Relaxed crystal structures

Sr2PtO4 (Pbca), relaxed in r2SCAN:
{"group": "Pbca", "cell": {"a": 5.456, "b": 5.571, "c": 12.939}, "sites": [["Sr", "8c", -0.0003, 0.0365, 0.35], ["Pt", "4a", 0, 0, 0], ["O", "8c", 0.1898, 0.3077, 0.0154], ["O", "8c", 0.9777, 1.0049, 0.1594]]}

Sr3Pt2O7 (Cmc21), relaxed in r2SCAN:
{"group": "Cmc2_1", "cell": {"a": 20.823, "b": 5.52, "c": 5.615}, "sites": [["Sr", "4a", 0, 0.7418, 0.045], ["Sr", "8b", 0.1878, 0.7491, 0.9511], ["Pt", "8b", 0.0972, 0.2509, -0.0048], ["O", "4a", 0, 0.8252, 0.4871], ["O", "8b", 0.0827, 0.4464, 0.2968], ["O", "8b", 0.112, 0.05, 0.6972], ["O", "8b", 0.1945, 0.2872, -0.0079]]}

Sr2PtO4 (I41/acd), relaxed in r2SCAN:
{"group": "I4_1/acd", "origin": 2, "cell": {"a": 5.494, "c": 26.053}, "sites": [["Sr", "16d", 0, 0.25, 0.5498], ["Pt", "8a", 0, 0.25, 0.375], ["O", "16d", 0, 0.25, 0.4545], ["O", "16f", 0.1854, 0.4354, 0.125]]}

Sr2PtO4 (P-62m), relaxed in r2SCAN:
{"group": "P-62m", "cell": {"a": 10.044, "c": 3.31}, "sites": [["Sr", "1a", 0, 0, 0], ["Sr", "2d", "1/3", "2/3", 0.5], ["Sr", "3g", 0.6815, 0, 0.5], ["Pt", "3f", 0.3187, 0, 0], ["O", "3g", 0.1854, 0, 0.5], ["O", "3g", 0.4388, 0, 0.5], ["O", "6j", 0.4408, 0.235, 0]]}
